Relaxed surfaces of Cd3O2S14Zn13 (P-4m2)

Miller indices refer to the conventional cell with roughly a = 3.8 Å, c = 42.9 Å. A slab's termination, or an adsorbate's site, needn't be the most stable one. Unless it was free, the lattice is the bulk crystal's, which may come from another functional.

A (100) slab (9 Cd, 6 O, 42 S and 39 Zn atoms), relaxed in r2SCAN with the first 32 atoms held:
96
Lattice="3.8174 0 0 0 42.6756 0 0 0 23.9236" pbc="T T F"
Cd 0 0 11.007
O 1.909 1.103 11.007
Zn 0 5.201 11.007
S 1.909 6.548 11.007
Zn 0 10.581 11.007
S 1.909 11.926 11.007
Zn 0 15.959 11.007
S 1.909 17.304 11.007
Zn 0 21.338 11.007
S 1.909 22.682 11.007
Zn 0 26.716 11.007
S 1.909 28.061 11.007
Zn 0 32.095 11.007
S 1.909 33.439 11.007
Zn 0 37.475 11.007
S 1.909 38.803 11.007
Cd 1.909 2.239 12.916
S 0 3.873 12.916
Zn 1.909 7.892 12.916
S 0 9.237 12.916
Zn 1.909 13.27 12.916
S 0 14.615 12.916
Zn 1.909 18.649 12.916
S 0 19.993 12.916
Zn 1.909 24.027 12.916
S 0 25.372 12.916
Zn 1.909 29.405 12.916
S 0 30.75 12.916
Zn 1.909 34.783 12.916
S 0 36.127 12.916
Cd 1.909 40.437 12.916
O 0 41.572 12.916
S 1.909 38.875 6.877
S 1.909 6.671 7.05
S 1.909 11.994 7.074
S 1.909 17.369 7.076
S 1.909 22.747 7.077
S 1.909 28.125 7.077
S 1.909 33.514 7.086
O 1.909 0.946 7.422
Cd 0 0.144 7.466
Zn 0 37.851 7.533
Zn 0 5.617 7.589
Zn 0 10.934 7.618
Zn 0 16.308 7.62
Zn 0 21.686 7.62
Zn 0 27.065 7.621
Zn 0 32.454 7.629
Zn 1.909 7.869 9.042
Zn 1.909 13.238 9.031
Zn 1.909 18.615 9.03
Zn 1.909 23.994 9.029
Zn 1.909 29.374 9.029
Zn 1.909 34.781 9.029
Cd 1.909 40.331 8.963
Cd 1.909 2.28 9.139
S 0 3.901 9.079
S 0 9.216 9.114
S 0 14.588 9.113
S 0 19.966 9.114
S 0 25.344 9.114
S 0 30.724 9.113
S 0 36.15 9.075
O 0 41.432 9.18
O 1.909 1.053 14.765
S 1.909 6.525 14.806
S 1.909 11.899 14.809
S 1.909 17.276 14.81
S 1.909 22.655 14.81
S 1.909 28.033 14.81
S 1.909 33.41 14.809
Zn 0 5.168 14.918
Zn 0 10.547 14.895
Zn 0 15.926 14.894
Zn 0 21.304 14.894
Zn 0 26.683 14.894
Zn 0 32.063 14.895
Zn 0 37.48 14.899
S 1.909 38.834 14.926
Cd 0 42.608 14.859
Cd 1.909 2.618 16.23
Zn 1.909 8.241 16.3
Zn 1.909 13.618 16.303
Zn 1.909 18.996 16.303
Zn 1.909 24.375 16.303
Zn 1.909 29.753 16.304
Zn 1.909 35.136 16.297
Cd 1.909 40.667 16.687
S 0 9.302 16.848
S 0 14.679 16.847
S 0 20.057 16.847
S 0 25.435 16.847
S 0 30.813 16.848
S 0 36.19 16.844
O 0 41.544 16.752
S 0 3.97 16.887

A (1 1 16) slab (18 Cd, 12 O, 84 S and 78 Zn atoms), relaxed in r2SCAN:
192
Lattice="5.3987 0 0 0 60.7167 0 0 0 24.476" pbc="T T F"
S 3.816 1.913 7.132
S 3.977 5.621 7.241
S 4.313 51.217 7.237
S 3.99 9.41 7.265
S 3.994 13.207 7.288
S 3.995 17.005 7.313
S 3.995 20.803 7.337
S 4.146 47.356 7.307
S 3.995 24.601 7.362
S 3.995 28.398 7.387
S 3.996 32.195 7.412
S 4.004 35.99 7.437
S 4.073 43.557 7.422
S 4.028 39.781 7.457
O 4.144 58.514 7.598
Cd 4.823 60.483 7.644
Zn 5.025 3.703 7.787
Zn 5.05 7.508 7.826
Zn 5.056 11.304 7.846
Zn 5.229 49.254 7.844
Zn 5.058 15.102 7.87
Zn 5.059 18.9 7.894
Zn 5.059 22.698 7.918
Zn 5.059 26.496 7.943
Zn 5.173 45.455 7.931
Zn 5.06 30.292 7.968
Zn 5.064 34.086 7.994
Zn 5.08 37.877 8.018
Zn 5.123 41.664 8.022
O 4.463 54.866 8.024
Cd 5.244 56.795 7.973
Cd 0.187 53.088 8.128
Zn 2.697 1.793 9.165
Zn 2.713 5.585 9.176
Zn 2.728 9.391 9.202
Zn 2.731 13.191 9.225
Zn 2.732 16.99 9.249
Zn 2.872 47.377 9.246
Cd 2.644 58.445 9.195
S 1.338 3.689 9.289
S 1.371 7.491 9.318
S 1.376 11.291 9.34
Zn 2.733 20.789 9.274
Zn 2.733 24.588 9.298
Zn 2.733 28.386 9.323
Zn 2.734 32.185 9.349
S 1.587 49.308 9.291
S 1.357 60.602 9.268
S 1.377 15.09 9.365
S 1.378 18.889 9.389
S 1.378 22.688 9.414
S 1.378 26.486 9.439
Zn 2.739 35.982 9.373
Zn 2.765 39.78 9.394
Zn 2.815 43.572 9.365
S 1.491 45.487 9.422
O 1.508 56.597 9.418
S 1.378 30.285 9.464
S 1.381 34.084 9.49
S 1.395 37.885 9.517
S 1.429 41.686 9.528
Cd 3.073 51.363 9.452
Cd 2.903 54.88 9.513
O 1.674 53.059 9.694
S 4.076 1.747 11.113
S 4.054 5.567 11.142
Zn 0.014 3.663 11.23
Zn 0.019 7.468 11.243
S 4.061 9.374 11.169
S 4.062 13.175 11.193
S 4.062 16.976 11.218
S 4.062 20.775 11.243
S 4.214 47.406 11.192
Cd 0.15 56.515 11.199
S 4.158 58.642 11.242
Zn 0.078 60.567 11.232
Zn 0.024 11.274 11.266
Zn 0.025 15.075 11.29
Zn 0.025 18.875 11.314
Zn 0.025 22.675 11.339
S 4.062 24.575 11.267
S 4.062 28.374 11.292
S 4.062 32.174 11.317
S 4.064 35.977 11.343
S 4.129 43.597 11.343
Zn 0.13 45.493 11.346
O 4.311 51.251 11.304
O 4.271 54.725 11.309
Zn 0.025 26.474 11.364
Zn 0.025 30.273 11.389
Zn 0.025 34.075 11.413
Zn 0.028 37.877 11.435
S 4.081 39.787 11.369
Zn 0.061 41.685 11.449
Cd 0.245 49.483 11.43
Cd 0.261 53.007 11.437
Zn 2.76 1.751 13.027
Zn 2.728 5.559 13.041
Cd 2.96 51.145 13.039
Cd 2.945 54.669 13.046
S 1.382 3.649 13.107
S 1.364 7.459 13.133
Zn 2.724 9.361 13.063
Zn 2.724 13.162 13.087
Zn 2.725 16.962 13.112
Zn 2.725 20.761 13.137
Zn 2.83 58.66 13.13
S 1.429 60.555 13.133
S 1.363 11.262 13.159
S 1.362 15.062 13.184
S 1.363 18.861 13.209
S 1.363 22.66 13.233
Zn 2.725 24.561 13.162
Zn 2.724 28.361 13.186
Zn 2.723 32.162 13.21
Zn 2.718 35.968 13.233
Zn 2.713 39.773 13.246
Zn 2.777 43.586 13.244
S 1.458 45.51 13.234
O 1.571 49.427 13.167
O 1.611 52.901 13.172
S 1.362 26.46 13.258
S 1.362 30.26 13.283
S 1.361 34.062 13.307
S 1.355 37.868 13.334
Cd 2.849 47.637 13.277
S 1.515 56.747 13.284
S 1.377 41.689 13.363
O 4.373 51.094 14.782
S 4.129 1.75 14.948
S 4.094 5.551 14.959
S 4.08 9.352 14.986
S 4.078 13.151 15.012
S 4.077 16.949 15.037
Cd 0.204 49.273 14.963
Cd 0.374 52.789 15.024
Zn 0.065 3.656 15.082
Zn 0.04 7.453 15.103
Zn 0.034 11.251 15.127
S 4.077 20.748 15.062
S 4.077 24.547 15.087
S 4.077 28.346 15.111
S 4.075 32.145 15.135
O 4.207 47.556 15.058
S 4.19 58.665 15.054
Zn 0.116 60.58 15.111
Zn 0.033 15.049 15.153
Zn 0.033 18.848 15.178
Zn 0.033 22.646 15.202
Zn 0.033 26.445 15.226
S 4.07 35.945 15.158
S 4.038 39.747 15.187
S 4.056 43.55 15.208
S 4.287 54.845 15.184
Zn 0.172 56.776 15.23
Zn 0.032 30.245 15.251
Zn 0.029 34.045 15.274
Zn 0.013 37.851 15.3
Zn 5.397 41.643 15.311
Cd 5.343 45.707 15.281
Cd 2.886 51.065 16.348
Zn 2.423 1.772 16.454
Zn 2.381 5.559 16.458
Zn 2.364 9.349 16.482
Zn 2.36 13.143 16.508
Zn 2.36 16.94 16.533
Cd 2.545 47.357 16.503
O 1.763 49.287 16.452
Zn 2.473 58.698 16.545
Zn 2.36 20.738 16.558
Zn 2.359 24.536 16.582
Zn 2.359 28.334 16.606
Zn 2.357 32.132 16.63
Zn 2.35 35.928 16.649
Zn 2.529 54.899 16.632
Zn 2.326 39.733 16.689
Cd 2.124 43.669 16.832
O 1.444 45.639 16.878
S 1.328 3.655 17.019
S 1.305 7.446 17.039
S 1.297 11.241 17.064
S 1.296 15.038 17.089
S 1.296 18.835 17.114
S 1.296 22.633 17.139
S 1.373 60.595 17.054
S 1.296 26.431 17.163
S 1.295 30.229 17.188
S 1.291 34.026 17.211
S 1.277 37.815 17.235
S 1.613 52.936 17.239
S 1.447 56.797 17.169
S 1.117 41.522 17.344

A (101) slab (9 Cd, 6 O, 42 S and 39 Zn atoms), relaxed in r2SCAN with the first 36 atoms held:
96
Lattice="3.8174 0 0 0 42.846 0 0 0 25.6669" pbc="T T F"
Zn 1.909 18.404 10.753
S 0 19.744 10.872
Cd 0 42.506 10.992
O 1.909 0.759 11.091
Zn 1.909 23.761 11.232
S 0 25.101 11.352
Zn 0 4.84 11.456
S 1.909 6.182 11.576
Zn 1.909 29.118 11.711
S 0 30.458 11.831
Zn 0 10.199 11.935
S 1.909 11.538 12.055
Zn 1.909 34.475 12.19
S 0 35.813 12.31
Zn 0 15.556 12.414
S 1.909 16.895 12.534
Cd 1.909 40.106 12.694
O 0 41.237 12.795
Zn 0 20.913 12.893
S 1.909 22.252 13.013
Cd 1.909 1.72 13.093
S 0 3.347 13.238
Zn 0 26.27 13.373
S 1.909 27.609 13.492
Zn 1.909 7.351 13.597
S 0 8.69 13.716
Zn 0 31.627 13.852
S 1.909 32.966 13.972
Zn 1.909 12.707 14.076
S 0 14.046 14.195
Zn 0 36.985 14.331
S 1.909 38.309 14.449
Zn 1.909 18.064 14.555
S 0 19.403 14.675
Cd 0 42.166 14.794
O 1.909 0.418 14.893
S 0 25.609 7.412
Cd 0 0.339 7.459
O 1.909 1.05 7.515
S 1.909 6.702 7.627
Zn 1.909 24.551 7.829
S 0 30.881 7.909
Zn 0 5.616 8.063
S 1.909 11.961 8.141
Zn 1.909 29.793 8.358
S 0 36.205 8.362
Zn 0 10.86 8.59
S 1.909 17.367 8.662
Zn 1.909 35.098 8.821
O 0 41.509 8.921
Zn 0 16.239 9.096
S 1.909 22.605 9.06
Cd 1.909 40.527 9.069
Cd 1.909 2.175 9.42
S 0 3.764 9.385
Zn 0 21.484 9.523
Zn 0 26.623 9.546
S 1.909 27.934 9.685
Zn 1.909 7.683 9.753
S 0 9.013 9.922
Zn 0 31.941 9.992
Zn 1.909 13.022 10.21
S 1.909 33.271 10.168
S 0 14.371 10.388
Zn 0 37.24 10.455
S 1.909 38.607 10.564
S 0 24.72 15.09
Zn 1.909 23.345 15.176
S 1.909 5.815 15.342
Zn 0 4.453 15.379
Zn 1.909 28.737 15.613
S 0 30.082 15.606
Zn 0 9.822 15.815
S 1.909 11.17 15.833
Zn 1.909 34.149 16.086
S 0 35.479 16.112
Zn 0 15.202 16.302
S 1.909 16.527 16.305
O 0 40.817 16.421
Cd 1.909 1.793 16.515
Cd 1.909 39.86 16.732
Zn 0 20.695 16.83
Zn 0 26.271 16.76
S 1.909 21.969 16.924
Zn 1.909 7.383 16.997
S 0 3.125 17.24
Zn 0 31.68 17.246
S 1.909 27.285 17.4
Zn 1.909 12.756 17.48
S 0 8.392 17.632
Zn 0 37.111 17.768
Zn 1.909 18.16 17.932
S 1.909 32.672 17.878
S 0 13.753 18.111
S 1.909 38.016 18.504
S 0 19.121 18.565
